Relaxed point defects in Sr6Sn2O (P21/c)

Each is one defect in a periodic cell, named by the atoms that it adds and removes. Nearby atoms may have rearranged, and its site needn't be the most stable one. Unless it was free, the lattice is the bulk crystal's, which may come from another functional.

One Sr vacancy (O6Sn12Sr35, charge -2), loosely relaxed in r2SCAN:
53
Lattice="7.4992 -7.4582 0.0003 0.0014 -7.4582 10.5681 -7.5006 -7.4582 -10.5684" pbc="T T T"
O -0.029 -14.906 -10.518
Sr -5.628 -9.215 -10.312
Sr -0.03 -14.528 -7.888
Sn -3.804 -7.399 -7.896
Sr -3.744 -11.611 -7.731
Sr -1.807 -9.648 -5.609
O 3.725 -11.185 -5.276
O -3.824 -11.089 -5.276
Sr -5.569 -9.355 -5.224
Sr -5.303 -13.097 -4.973
Sr 1.726 -12.913 -5.046
Sr 2.017 -9.312 -5.008
Sr -3.243 -11.274 -2.847
Sn -0.051 -18.621 -2.666
Sr -0.476 -14.78 -2.668
Sr 4.086 -11.198 -2.718
Sn -3.763 -7.393 -2.677
Sr -0.341 -7.523 -2.588
Sn -3.873 -14.996 -2.498
Sn 0.12 -11.059 -2.539
Sr 1.846 -16.692 -0.417
Sr 1.769 -13.048 -0.288
Sr 1.765 -5.58 -0.27
Sr -5.71 -13.042 -0.247
O -0.012 -14.888 -0.058
Sr 1.908 -9.183 -0.137
O -0.016 -7.43 0.004
Sr -1.9 -5.716 0.148
Sr -1.809 -16.757 0.214
Sr -1.883 -13.167 0.31
Sr -1.741 -9.342 0.27
Sr 5.751 -9.336 0.269
Sn 0.062 -18.559 2.456
Sr 0.408 -14.952 2.537
Sn 3.709 -7.588 2.525
Sr 0.276 -7.299 2.58
Sn -0.007 -3.755 2.644
Sn 3.831 -14.922 2.686
Sn 0.016 -11.251 2.652
Sr 3.555 -11.307 2.72
Sr -4.101 -11.165 2.712
Sr -1.936 -9.385 5.016
Sr 5.468 -9.148 5.031
Sr -2.013 -13.127 5.059
Sr 5.705 -12.898 5.29
O 3.75 -11.159 5.288
Sr 1.865 -9.456 5.281
Sr 1.972 -13.026 5.537
Sn 3.812 -14.909 7.896
Sn 0.045 -11.208 7.904
Sr 3.894 -10.979 7.863
Sr -0.094 -7.702 8.041
Sr 5.619 -13.15 10.431

One Sr vacancy (O6Sn12Sr35, charge -1, atomic moments summing to 0.2 μB), relaxed in r2SCAN:
53
Lattice="7.4992 -7.4582 0.0003 0.0014 -7.4582 10.5681 -7.5006 -7.4582 -10.5684" pbc="T T T"
O -0.024 -14.894 -10.526
Sr -5.616 -9.218 -10.316
Sr -0.021 -14.544 -7.975
Sn -3.863 -7.396 -7.865
Sr -3.727 -11.624 -7.732
Sr -1.8 -9.645 -5.593
O 3.715 -11.179 -5.283
O -3.818 -11.096 -5.273
Sr -5.539 -9.402 -5.224
Sr -5.288 -13.117 -4.985
Sr 1.816 -12.886 -5.046
Sr 1.998 -9.299 -5.007
Sr -3.231 -11.295 -2.842
Sn -0.061 -18.562 -2.68
Sr 4.089 -11.163 -2.717
Sn -3.788 -7.391 -2.711
Sr -0.45 -14.81 -2.596
Sn 0.132 -11.07 -2.57
Sr -0.362 -7.533 -2.587
Sn -3.854 -14.989 -2.488
Sr 1.863 -16.681 -0.413
Sr -5.719 -13.023 -0.279
Sr 1.743 -13.029 -0.297
Sr 1.753 -5.575 -0.271
O -0.031 -14.89 -0.054
Sr 1.914 -9.193 -0.138
O -0.014 -7.44 0.001
Sr -1.898 -5.717 0.145
Sr -1.798 -16.78 0.244
Sr -1.9 -13.16 0.331
Sr -1.74 -9.355 0.272
Sr 5.739 -9.332 0.293
Sn 0.047 -18.582 2.476
Sr 0.42 -14.943 2.543
Sn 3.717 -7.582 2.548
Sr 0.265 -7.269 2.58
Sn 3.834 -14.918 2.676
Sn 0.019 -11.252 2.656
Sr 3.539 -11.333 2.71
Sr -4.106 -11.163 2.697
Sn -0.01 -3.721 2.671
Sr -1.931 -9.385 5.006
Sr 5.445 -9.232 5.032
Sr -1.995 -13.106 5.054
Sr 5.711 -12.899 5.299
O 3.749 -11.143 5.286
Sr 1.827 -9.464 5.267
Sr 1.971 -13.027 5.549
Sn 3.811 -14.907 7.907
Sn 0.044 -11.205 7.912
Sr 3.895 -10.952 7.868
Sr -0.094 -7.711 8.021
Sr 5.613 -13.144 10.413

One Sn vacancy (O6Sn11Sr36, charge +2), relaxed in r2SCAN:
53
Lattice="7.4992 -7.4582 0.0003 0.0014 -7.4582 10.5681 -7.5006 -7.4582 -10.5684" pbc="T T T"
Sr 0.374 -14.933 -7.996
Sn -3.729 -7.549 -7.973
Sn -0.015 -11.308 -7.908
Sr -4.125 -11.123 -7.873
Sr -2.033 -13.072 -5.647
Sr -1.78 -9.487 -5.571
O -3.757 -11.18 -5.29
O -3.747 -3.73 -5.279
Sr -5.79 -12.766 -5.109
Sr 1.775 -12.84 -4.987
Sr -5.42 -9.191 -5.029
Sr 2.071 -9.236 -5.009
Sr 4.158 -11.206 -2.716
Sr -3.4 -11.09 -2.729
Sn -3.764 -7.367 -2.666
Sn 0.04 -18.529 -2.618
Sn -0.029 -11.125 -2.616
Sr -0.363 -7.493 -2.573
Sr -0.379 -14.934 -2.55
Sr -5.539 -16.567 -0.288
Sr 2 -16.541 -0.26
Sr 1.705 -12.947 -0.286
Sr 1.968 -9.138 -0.274
Sr 1.654 -5.49 -0.271
Sr -5.909 -12.873 -0.159
O -7.473 -14.906 -0.014
O -0.01 -14.909 -0.01
O 0.008 -7.462 0.006
Sr -1.601 -16.926 0.326
Sr 5.833 -9.451 0.264
Sr -1.659 -9.415 0.284
Sr -1.959 -5.808 0.281
Sr 5.499 -5.835 0.322
Sr -1.88 -13.176 0.374
Sn 3.771 -15.037 2.628
Sr 0.404 -14.891 2.588
Sr 0.401 -7.466 2.557
Sn 0.008 -3.855 2.61
Sn 0.002 -11.278 2.652
Sr -4.124 -11.162 2.738
Sr 3.374 -11.184 2.701
Sn 3.792 -7.587 2.703
Sr 5.765 -9.59 4.945
Sr -2.083 -13.152 5.006
Sr 5.391 -13.187 4.951
Sr -1.774 -9.531 5.004
O 3.763 -11.198 5.288
Sr 2.091 -9.256 5.532
Sr 1.757 -12.854 5.558
Sr 4.156 -11.366 7.839
Sn 3.683 -14.832 7.924
Sn 0.071 -11.01 7.934
Sr -0.477 -7.447 8.003

One Sn vacancy (O6Sn11Sr36, charge +1, atomic moments summing to 0.2 μB), relaxed in r2SCAN:
53
Lattice="7.4992 -7.4582 0.0003 0.0014 -7.4582 10.5681 -7.5006 -7.4582 -10.5684" pbc="T T T"
Sr 0.393 -14.962 -8.019
Sn -0.013 -11.313 -7.912
Sr -4.165 -11.103 -7.867
Sn -3.728 -7.554 -7.933
Sr -2.041 -13.082 -5.667
Sr -1.783 -9.505 -5.554
O -3.765 -11.182 -5.282
O -3.752 -3.735 -5.28
Sr -5.805 -12.782 -5.077
Sr 1.756 -12.849 -4.974
Sr -5.424 -9.191 -4.996
Sr 2.083 -9.231 -5.012
Sr 4.153 -11.209 -2.722
Sr -3.412 -11.137 -2.733
Sn -3.745 -7.364 -2.657
Sn 0.059 -18.5 -2.621
Sn -0.029 -11.114 -2.611
Sr -0.342 -7.474 -2.57
Sr -0.477 -14.969 -2.531
Sr -5.43 -16.459 -0.437
Sr 1.986 -16.548 -0.274
Sr 1.693 -12.955 -0.289
Sr 1.978 -9.123 -0.278
Sr 1.643 -5.453 -0.264
Sr -5.908 -12.892 -0.219
O -7.48 -14.904 -0.012
O 0.004 -14.92 0.004
O 0.007 -7.461 0.006
Sr 5.887 -9.46 0.241
Sr -1.601 -16.941 0.326
Sr -1.656 -9.427 0.254
Sr -1.963 -5.816 0.289
Sr 5.495 -5.848 0.344
Sr -1.899 -13.225 0.366
Sn 3.771 -15.059 2.621
Sr 0.4 -14.909 2.588
Sn -0.015 -11.297 2.628
Sr 0.403 -7.476 2.568
Sn -0.026 -3.867 2.622
Sr -4.129 -11.184 2.732
Sr 3.36 -11.14 2.715
Sn 3.789 -7.596 2.701
Sr 5.375 -13.198 4.936
Sr -2.089 -13.156 5.009
Sr 5.778 -9.597 4.952
Sr -1.744 -9.546 5.012
O 3.767 -11.181 5.297
Sr 1.748 -12.802 5.561
Sr 2.143 -9.163 5.637
Sr 4.199 -11.366 7.847
Sn 3.681 -14.828 7.919
Sn 0.057 -11.017 7.938
Sr -0.487 -7.414 7.995

One Sn vacancy (O6Sn11Sr36, charge -1, atomic moments summing to 0.2 μB), loosely relaxed in r2SCAN:
53
Lattice="7.4992 -7.4582 0.0003 0.0014 -7.4582 10.5681 -7.5006 -7.4582 -10.5684" pbc="T T T"
Sr 0.429 -15.031 -8.041
Sr -4.193 -11.004 -7.856
Sn -3.743 -7.557 -7.864
Sn -0.01 -11.333 -7.833
Sr -2.081 -13.111 -5.72
Sr -1.813 -9.501 -5.448
O -3.794 -11.186 -5.273
O 3.745 -11.195 -5.253
Sr -5.827 -12.757 -5.144
Sr 1.729 -12.894 -4.956
Sr 2.089 -9.238 -5.004
Sr -5.436 -9.179 -4.864
Sr -3.443 -11.315 -2.693
Sr 4.162 -11.221 -2.704
Sn 0.06 -18.56 -2.622
Sn -0.037 -11.058 -2.648
Sn -3.655 -7.353 -2.646
Sr -0.284 -7.408 -2.567
Sr -0.857 -15.012 -2.497
Sr -5.225 -16.295 -0.56
Sr 1.978 -16.47 -0.37
Sr 1.604 -12.958 -0.346
Sr 2.026 -9.074 -0.28
Sr 1.651 -5.382 -0.213
Sr -5.939 -12.795 -0.096
O -7.432 -14.879 -0.025
O -0.041 -14.928 0.023
O 0.016 -7.451 -0.002
Sr -1.659 -9.455 0.177
Sr 6 -9.479 0.174
Sr -2 -5.854 0.281
Sr 5.484 -5.874 0.329
Sr -1.554 -17.008 0.385
Sr -1.969 -13.267 0.463
Sr 0.376 -7.53 2.549
Sn 3.766 -15.067 2.615
Sr 0.404 -14.923 2.59
Sn -0.01 -11.303 2.625
Sn 3.78 -7.628 2.621
Sn -0.055 -3.907 2.648
Sr 3.38 -11.133 2.667
Sr -4.113 -11.107 2.753
Sr 5.358 -13.224 4.921
Sr -2.1 -13.156 5.026
Sr 5.781 -9.616 4.955
Sr -1.702 -9.549 5.05
O 3.777 -11.227 5.244
Sr 1.768 -12.78 5.511
Sr 2.236 -9.135 5.606
Sr 4.205 -11.394 7.82
Sn 3.713 -14.814 7.92
Sn 0.085 -10.998 7.901
Sr -0.436 -7.373 7.985

One O vacancy (O5Sn12Sr36, charge +1, atomic moments summing to 0.2 μB), relaxed in r2SCAN:
53
Lattice="7.4992 -7.4582 0.0003 0.0014 -7.4582 10.5681 -7.5006 -7.4582 -10.5684" pbc="T T T"
Sr 0.415 -14.886 -7.882
Sn -0.017 -11.308 -7.945
Sn -3.707 -7.567 -7.929
Sr -4.139 -11.166 -7.828
Sr -2.08 -13.139 -5.554
Sr -1.768 -9.524 -5.585
O -3.747 -11.187 -5.281
Sr -5.712 -12.854 -5.008
Sr 1.79 -12.837 -4.976
Sr -5.415 -9.235 -4.985
Sr 2.073 -9.222 -5.022
Sn -3.766 -14.821 -2.663
Sr -3.35 -11.189 -2.73
Sr 4.134 -11.187 -2.726
Sn 0.023 -18.526 -2.646
Sr -0.372 -14.933 -2.57
Sn 0.023 -11.083 -2.628
Sr -0.379 -7.489 -2.583
Sn -3.77 -7.352 -2.644
Sr -5.439 -16.646 -0.296
Sr 1.976 -16.554 -0.27
Sr 1.678 -12.951 -0.277
Sr -5.751 -12.863 -0.319
Sr 1.944 -9.124 -0.273
Sr 1.638 -5.504 -0.282
O 0.006 -14.912 0
O -0.008 -7.463 -0.005
Sr -1.641 -16.872 0.273
Sr -1.945 -13.25 0.266
Sr 5.752 -9.51 0.313
Sr -1.679 -9.426 0.27
Sr -1.977 -5.82 0.264
Sr 5.438 -5.727 0.289
Sn 3.77 -15.023 2.638
Sr 0.378 -14.886 2.577
Sn -0.024 -11.291 2.622
Sr 0.374 -7.441 2.565
Sn -0.024 -3.85 2.639
Sr -4.137 -11.189 2.72
Sr 3.351 -11.183 2.725
Sn 3.763 -7.556 2.658
Sr -2.075 -13.155 5.016
Sr 5.413 -13.14 4.978
Sr -1.791 -9.537 4.971
Sr 5.712 -9.52 4.999
O -3.749 -11.188 5.28
O 3.747 -11.187 5.276
Sr 2.078 -9.235 5.547
Sr 1.768 -12.851 5.58
Sr 4.138 -11.211 7.824
Sn 3.706 -14.807 7.923
Sn 0.019 -11.069 7.938
Sr -0.417 -7.49 7.874

One interstitial Sr atom (O6Sn12Sr37, charge +2), relaxed in r2SCAN:
55
Lattice="7.4992 -7.4582 0.0003 0.0014 -7.4582 10.5681 -7.5006 -7.4582 -10.5684" pbc="T T T"
Sr 0.097 -14.752 -7.966
Sn -3.889 -7.352 -7.949
Sr -3.959 -11.581 -7.774
Sn -0.218 -11.345 -7.762
Sr -1.908 -9.437 -5.567
Sr -5.554 -9.38 -5.374
O -3.793 -11.243 -5.232
Sr -1.976 -13.08 -5.121
Sr 1.827 -12.946 -5.078
Sr 1.998 -9.332 -4.963
Sr -5.601 -13.043 -4.878
Sn -3.703 -7.372 -3.068
Sn -0.088 -18.837 -2.758
Sr 4.122 -11.306 -2.74
Sr -3.619 -10.901 -2.671
Sn -3.667 -15.004 -2.568
Sn -0.122 -11.103 -2.632
Sr -0.39 -7.523 -2.575
Sn 3.773 -7.483 -2.619
Sn 0.022 -3.781 -2.619
Sr -0.113 -15.184 -2.528
Sr -5.605 -13.481 -0.299
Sr 1.502 -12.656 -0.275
Sr 1.844 -5.668 -0.344
Sr 2.008 -9.108 -0.196
Sr 2.959 -15.5 -0.132
Sr 0.823 -17.649 0.026
O 0.481 -15.094 -0.02
O 7.431 -7.578 0.007
O 0.08 -7.471 0.047
Sr 5.635 -5.721 0.035
Sr 1.572 -2.063 0.031
Sr -1.946 -13.105 0.126
Sr 5.604 -9.322 0.32
Sr -1.68 -5.596 0.263
Sr -2.352 -16.642 0.396
Sr -1.437 -9.44 0.402
Sr 0.438 -14.896 2.557
Sn 0.043 -11.33 2.645
Sr -4.17 -11.167 2.721
Sn 3.803 -7.566 2.698
Sr 0.372 -7.326 2.652
Sn 0.009 -3.79 2.673
Sr 3.479 -11.383 2.756
Sn 3.967 -14.925 2.851
Sr -1.985 -13.087 4.943
Sr -1.847 -9.489 5.031
Sr 5.621 -9.479 5.037
O 3.732 -18.644 5.263
Sr 5.573 -13.084 5.256
O 3.745 -11.23 5.322
Sr 1.997 -9.379 5.438
Sr 1.896 -13.004 5.613
Sr 4.022 -11.075 7.879
Sr -0.316 -7.719 8.002

One interstitial Sn atom (O6Sn13Sr36, charge -2), relaxed in r2SCAN:
55
Lattice="7.4992 -7.4582 0.0003 0.0014 -7.4582 10.5681 -7.5006 -7.4582 -10.5684" pbc="T T T"
Sr -0.09 -15.234 -8.031
Sn -0.988 -12.129 -7.936
Sr -4.169 -11.324 -7.853
Sr -1.566 -9.675 -5.73
Sr 1.529 -12.621 -5.623
Sr -2.19 -5.769 -5.36
Sr -2.355 -13.332 -5.306
O -3.93 -11.188 -5.266
Sr -5.233 -9.008 -5.187
Sr -5.934 -12.647 -5.085
Sr 3.761 -11.238 -2.831
Sn -0.002 -11.101 -2.791
Sn -3.811 -14.868 -2.668
Sr -3.638 -11.129 -2.729
Sr -0.163 -7.548 -2.691
Sn -3.715 -7.356 -2.657
Sr -0.147 -14.947 -2.607
Sn -0.005 -18.547 -2.513
Sr 1.552 -12.741 -0.278
Sr 1.559 -5.413 -0.251
Sr -5.429 -16.437 -0.072
Sr 2.144 -16.326 -0.117
O 0.034 -14.703 -0.076
Sr 5.854 -9.537 -0.09
Sr 2.051 -9.007 -0.095
O 0.019 -7.437 -0.099
Sr -2.127 -13.388 -0.029
Sr -1.52 -9.466 -0.006
Sr 5.337 -5.983 -0.008
Sr -2.022 -5.831 0
O -0.035 -0.109 -0.033
Sr -6.039 -12.71 0.314
Sr -1.473 -17.007 0.431
Sr 0.325 -14.467 2.538
Sn 0.975 -17.635 2.606
Sn -3.777 -14.888 2.628
Sn 3.959 -14.811 2.611
Sn 0.118 -11.057 2.623
Sn 3.697 -7.667 2.599
Sr 0.129 -7.383 2.552
Sn -0.114 -3.847 2.578
Sr 3.651 -11.226 2.666
Sr -3.424 -11.009 2.698
Sr 5.318 -13.223 5.234
Sr 5.829 -9.677 5.206
Sr 2.301 -16.472 5.303
O 3.776 -11.164 5.326
O -3.573 -11.093 5.255
Sr -1.587 -9.551 5.321
Sr 2.181 -9.11 5.291
Sr 1.737 -12.667 5.523
Sn 3.748 -14.854 7.895
Sn -0.003 -11.108 7.925
Sr 3.981 -11.019 7.931
Sr 0.027 -7.36 8.05

One interstitial O atom (O7Sn12Sr36, charge -2), relaxed in r2SCAN:
55
Lattice="7.4992 -7.4582 0.0003 0.0014 -7.4582 10.5681 -7.5006 -7.4582 -10.5684" pbc="T T T"
Sr 0.751 -14.517 -8.165
Sn -0.009 -11.206 -7.845
Sr -3.913 -11.123 -7.828
Sn -3.337 -7.783 -7.471
Sr -1.944 -13.112 -5.528
Sr -1.705 -9.556 -5.295
Sr -1.977 -5.636 -5.272
O -3.683 -11.236 -5.222
O 3.75 -11.204 -5.211
Sr -5.431 -9.251 -5.173
Sr -5.602 -12.909 -5.063
Sr 1.909 -12.909 -4.821
Sn -0.125 -18.403 -2.914
Sn -3.755 -14.859 -2.848
Sr -3.409 -11.112 -2.696
Sr 4.017 -10.953 -2.666
Sn 0.065 -11.064 -2.623
Sn -3.711 -7.424 -2.602
Sr -0.302 -14.981 -2.516
Sr -0.088 -7.553 -2.522
Sr -6.165 -12.652 -0.604
Sr 1.448 -12.84 -0.152
Sr 1.575 -5.276 -0.161
Sr 2.138 -16.383 -0.002
Sr -5.229 -16.048 -0.031
O -0.004 -14.96 0.016
Sr 2.099 -8.985 -0.019
O 0.024 -7.425 0.031
Sr -2.065 -5.882 0.034
Sr 5.358 -5.982 0.147
Sr -1.45 -17.036 0.245
Sr -2.547 -13.544 0.162
Sr -1.57 -9.556 0.278
Sr 6.059 -9.491 0.382
O -4.865 -13.715 0.921
Sr -4.212 -11.825 2.483
Sr 0.065 -14.782 2.61
Sr 0.202 -7.277 2.564
Sn 3.787 -14.887 2.679
Sr 3.537 -11.327 2.7
Sn 0.076 -11.245 2.688
Sn 3.703 -7.481 2.689
Sn 0.068 -3.826 2.734
Sr -1.923 -9.528 4.835
Sr 5.679 -9.381 4.928
Sr 2.053 -16.786 5.211
Sr 5.547 -13.023 5.27
O 3.75 -11.16 5.259
Sr 1.963 -9.316 5.315
Sr 1.888 -12.942 5.522
Sn 3.68 -14.822 7.901
Sn -0.016 -11.157 7.886
Sr 3.958 -10.98 7.857
Sr -0.341 -7.75 7.961
O 7.423 -14.877 10.467

Sr in place of one Sn atom (O6Sn11Sr37, charge +2, atomic moments summing to 0.5 μB), relaxed in r2SCAN:
54
Lattice="7.4992 -7.4582 0.0003 0.0014 -7.4582 10.5681 -7.5006 -7.4582 -10.5684" pbc="T T T"
Sn -3.799 -7.461 -7.964
Sr 0.165 -14.818 -7.945
Sr -4.018 -11.198 -7.901
Sn 0.001 -11.238 -7.904
Sr -1.844 -9.373 -5.644
Sr -1.981 -12.927 -5.525
O -3.763 -11.047 -5.386
Sr -5.761 -12.719 -5.176
Sr -5.461 -9.191 -5.226
Sr 1.832 -12.864 -4.995
Sr 1.99 -9.315 -5.021
Sr -3.495 -10.913 -2.779
Sr 4.15 -11.179 -2.725
Sn -3.787 -7.371 -2.685
Sn 3.718 -7.447 -2.656
Sn 0.034 -18.572 -2.611
Sr -3.783 -14.909 -2.604
Sn -0.049 -11.161 -2.609
Sr -0.385 -7.54 -2.579
Sr -0.045 -15.011 -2.519
Sr 1.807 -12.982 -0.272
Sr 1.897 -9.213 -0.262
Sr 1.717 -5.595 -0.339
Sr 2.023 -16.588 -0.124
Sr -5.925 -12.922 -0.037
O 0.011 -7.471 -0.002
O 0.163 -14.904 0.084
O 7.412 -7.449 0.068
Sr 1.675 -1.864 0.057
Sr -1.869 -5.732 0.219
Sr 5.523 -5.749 0.208
Sr -1.618 -16.806 0.31
Sr -1.75 -13.129 0.303
Sr -1.675 -9.386 0.303
Sr 5.65 -9.341 0.289
Sr 0.393 -7.394 2.543
Sn 3.827 -15.012 2.625
Sr 0.451 -14.851 2.597
Sn 0.01 -3.791 2.592
Sr 3.432 -11.307 2.675
Sr -4.074 -11.238 2.737
Sn 0.032 -11.235 2.667
Sn 3.797 -7.493 2.687
Sr 5.46 -13.166 5.003
Sr -2.004 -13.082 5.046
Sr 5.657 -9.563 4.972
Sr -1.865 -9.464 5.013
O 3.75 -11.341 5.185
O -3.747 -11.184 5.279
Sr 1.904 -9.486 5.284
Sr 1.829 -12.992 5.57
Sr 4.092 -11.325 7.796
Sn 0.057 -11.097 7.924
Sr -0.384 -7.516 8.037

Sr in place of one Sn atom (O6Sn11Sr37, charge +4), relaxed in r2SCAN:
54
Lattice="7.4992 -7.4582 0.0003 0.0014 -7.4582 10.5681 -7.5006 -7.4582 -10.5684" pbc="T T T"
Sr 0.196 -14.842 -7.963
Sr -4.008 -11.225 -7.885
Sn -0.021 -11.246 -7.906
Sr -1.943 -12.941 -5.551
Sr -1.818 -9.399 -5.622
O -3.762 -11.117 -5.327
Sr -5.422 -9.186 -5.254
Sr -5.819 -12.715 -5.206
Sr 1.815 -12.812 -5.032
Sr 1.998 -9.275 -5.003
Sr 4.159 -11.19 -2.72
Sr -3.506 -10.855 -2.747
Sn -3.808 -7.348 -2.702
Sn 0.024 -18.537 -2.615
Sr 0.09 -14.957 -2.55
Sr -3.765 -14.888 -2.597
Sn -0.093 -11.179 -2.607
Sr -0.414 -7.521 -2.585
Sn 3.702 -7.433 -2.646
Sr 1.902 -9.19 -0.28
Sr 1.665 -5.573 -0.335
Sr 1.775 -12.927 -0.219
Sr 2.019 -16.554 -0.118
O 0.071 -14.889 0.02
Sr -5.961 -12.879 -0.027
O -0.008 -7.46 -0.004
O 7.432 -7.451 0.048
Sr 1.686 -1.869 0.061
Sr -1.92 -5.753 0.242
Sr 5.488 -5.805 0.24
Sr -1.603 -16.869 0.28
Sr -1.76 -13.086 0.336
Sr -1.668 -9.377 0.321
Sr 5.67 -9.376 0.264
Sn -3.77 -14.944 2.514
Sr 0.378 -7.389 2.527
Sn 3.782 -14.994 2.629
Sr 0.389 -14.868 2.592
Sn 0.012 -3.794 2.599
Sr -4.1 -11.183 2.747
Sn 0.03 -11.224 2.674
Sr 3.443 -11.243 2.694
Sn 3.798 -7.521 2.748
Sr 5.417 -13.16 4.997
Sr -2.038 -13.095 5.006
Sr 5.714 -9.572 4.992
Sr -1.885 -9.459 5.008
O 3.742 -18.631 5.279
O 3.749 -11.254 5.254
Sr 1.859 -9.469 5.257
Sr 1.789 -12.966 5.553
Sr 4.061 -11.402 7.818
Sn 0.085 -11.033 7.921
Sr -0.42 -7.495 8.028

Sr in place of one Sn atom (O6Sn11Sr37, charge -2), relaxed in r2SCAN:
54
Lattice="7.4992 -7.4582 0.0003 0.0014 -7.4582 10.5681 -7.5006 -7.4582 -10.5684" pbc="T T T"
Sr 0.194 -14.799 -7.97
Sr -4.044 -11.268 -7.89
Sn -0.015 -11.244 -7.929
Sr -1.821 -9.424 -5.639
Sr -2.023 -13.012 -5.518
O -3.757 -11.052 -5.381
Sr -5.466 -9.196 -5.249
Sr -5.735 -12.791 -5.086
Sr 1.793 -12.847 -5.057
Sr 2.032 -9.268 -5.009
Sr -3.452 -10.93 -2.761
Sr 4.083 -11.183 -2.726
Sn -3.804 -7.393 -2.681
Sn 0.003 -18.558 -2.601
Sr -0.129 -14.986 -2.607
Sn 0.044 -11.065 -2.624
Sr -0.378 -7.501 -2.589
Sn -0.044 -3.755 -2.642
Sr -3.755 -14.889 -2.47
Sr 1.818 -13.024 -0.306
Sr 1.761 -5.63 -0.314
Sr 1.946 -16.624 -0.216
Sr 1.865 -9.207 -0.236
Sr -5.843 -12.969 -0.122
O -0.024 -7.447 -0.005
Sr 1.65 -1.897 0.023
O 0.121 -14.888 0.117
O 7.345 -7.471 0.084
Sr -1.851 -5.675 0.177
Sr 5.549 -5.731 0.157
Sr -1.659 -16.791 0.315
Sr -1.721 -13.086 0.323
Sr -1.719 -9.33 0.278
Sr 5.606 -9.295 0.284
Sn 3.835 -14.977 2.621
Sn -3.78 -14.894 2.619
Sr 0.454 -14.871 2.593
Sn 3.726 -7.478 2.584
Sr 0.338 -7.37 2.575
Sn -0.016 -3.772 2.614
Sr 3.435 -11.291 2.696
Sr -4.096 -11.194 2.716
Sn 0.027 -11.218 2.654
Sr -2.058 -13.094 5.047
Sr -1.81 -9.488 5.016
Sr 5.657 -9.53 5.017
Sr 5.45 -13.141 5.078
O 3.714 -11.3 5.201
O 3.737 -18.617 5.287
Sr 1.984 -9.363 5.339
Sr 1.797 -12.92 5.568
Sn 3.744 -14.871 7.914
Sr 4.064 -11.255 7.856
Sr -0.344 -7.548 8.02

Sr in place of one Sn atom (O6Sn11Sr37, charge -4), relaxed in r2SCAN:
54
Lattice="7.4992 -7.4582 0.0003 0.0014 -7.4582 10.5681 -7.5006 -7.4582 -10.5684" pbc="T T T"
Sr 0.218 -14.793 -7.984
Sr -4.044 -11.259 -7.9
Sn 0.004 -11.255 -7.906
Sr -1.802 -9.434 -5.621
Sr -2.015 -13.026 -5.508
O -3.733 -11.073 -5.385
O -3.765 -3.749 -5.299
Sr -5.448 -9.189 -5.234
Sr -5.729 -12.775 -5.079
Sr 2.055 -9.257 -5.058
Sr 1.795 -12.851 -5.01
Sr -3.44 -10.92 -2.756
Sr 4.057 -11.138 -2.728
Sn -3.799 -7.393 -2.667
Sn -0.084 -3.778 -2.663
Sn 0.017 -18.568 -2.629
Sr -0.138 -15.041 -2.589
Sn 0.059 -11.041 -2.643
Sr -0.371 -7.514 -2.585
Sr -3.732 -14.886 -2.536
Sr 1.762 -12.999 -0.299
Sr 1.72 -5.582 -0.314
Sr 2.019 -16.596 -0.16
Sr -5.853 -12.952 -0.169
Sr 1.921 -9.17 -0.221
O 0 -7.483 -0.012
Sr 1.738 -1.844 -0.009
O 0.162 -14.936 0.097
O 7.349 -7.498 0.08
Sr 5.522 -5.758 0.156
Sr -1.887 -5.723 0.169
Sr -1.607 -16.821 0.313
Sr -1.788 -13.14 0.252
Sr -1.665 -9.372 0.315
Sr 5.672 -9.349 0.308
Sn 3.837 -15.002 2.606
Sn -3.775 -14.907 2.622
Sr 0.441 -14.82 2.585
Sn 3.734 -7.492 2.576
Sr 0.346 -7.333 2.578
Sn 0.004 -3.791 2.614
Sn 0.016 -11.275 2.665
Sr 3.403 -11.304 2.705
Sr -4.077 -11.248 2.708
Sr 5.657 -9.553 4.998
Sr -1.791 -9.518 5.026
Sr 5.443 -13.178 5.099
Sr -2.046 -13.119 5.087
O 3.735 -11.349 5.189
Sr 1.997 -9.318 5.383
Sr 1.806 -12.909 5.6
Sn 3.749 -14.89 7.923
Sr 4.081 -11.201 7.863
Sr -0.357 -7.551 8.031

Sr in place of one Sn atom (O6Sn11Sr37, charge +3, atomic moments summing to 0.2 μB), relaxed in r2SCAN:
54
Lattice="7.4992 -7.4582 0.0003 0.0014 -7.4582 10.5681 -7.5006 -7.4582 -10.5684" pbc="T T T"
Sr 0.229 -14.844 -7.97
Sr -4.037 -11.21 -7.887
Sn 0.007 -11.226 -7.933
Sr -1.92 -12.922 -5.572
Sr -1.842 -9.372 -5.644
O 3.743 -11.182 -5.281
O -3.755 -11.115 -5.327
Sr -5.793 -12.735 -5.175
Sr -5.446 -9.214 -5.209
Sr 1.867 -12.871 -4.992
Sr 1.97 -9.311 -5.004
Sr -3.478 -10.883 -2.76
Sr -3.747 -14.932 -2.686
Sr 4.155 -11.177 -2.708
Sn -3.8 -7.386 -2.67
Sn 0.048 -18.544 -2.622
Sn -0.052 -11.171 -2.61
Sr -0.405 -7.531 -2.587
Sr -0.021 -14.993 -2.524
Sr 1.803 -12.967 -0.25
Sr 1.898 -9.204 -0.283
Sr 1.711 -5.595 -0.338
Sr 1.976 -16.592 -0.097
Sr -5.908 -12.952 -0.104
O 0.003 -7.463 -0.005
Sr 1.715 -1.84 -0.026
O 0.143 -14.896 0.07
O 7.394 -7.454 0.089
Sr -1.889 -5.723 0.239
Sr -1.642 -16.812 0.261
Sr -1.757 -13.147 0.275
Sr -1.668 -9.358 0.323
Sr 5.663 -9.353 0.303
Sr 5.517 -5.774 0.252
Sr 0.394 -7.407 2.52
Sn 3.806 -15.007 2.618
Sn -3.784 -14.913 2.587
Sr 0.418 -14.855 2.602
Sn 0.022 -3.789 2.608
Sr 3.408 -11.266 2.677
Sn 0.011 -11.223 2.676
Sn 3.789 -7.502 2.729
Sr -4.081 -11.242 2.763
Sr 5.426 -13.156 4.984
Sr 5.661 -9.556 4.986
Sr -1.896 -9.46 5.019
Sr -1.994 -13.074 5.051
O 3.751 -11.302 5.218
Sr 1.893 -9.481 5.306
Sr 1.826 -12.996 5.582
Sr 4.112 -11.354 7.803
Sn 3.737 -14.903 7.911
Sn 0.051 -11.098 7.916
Sr -0.357 -7.501 8.049
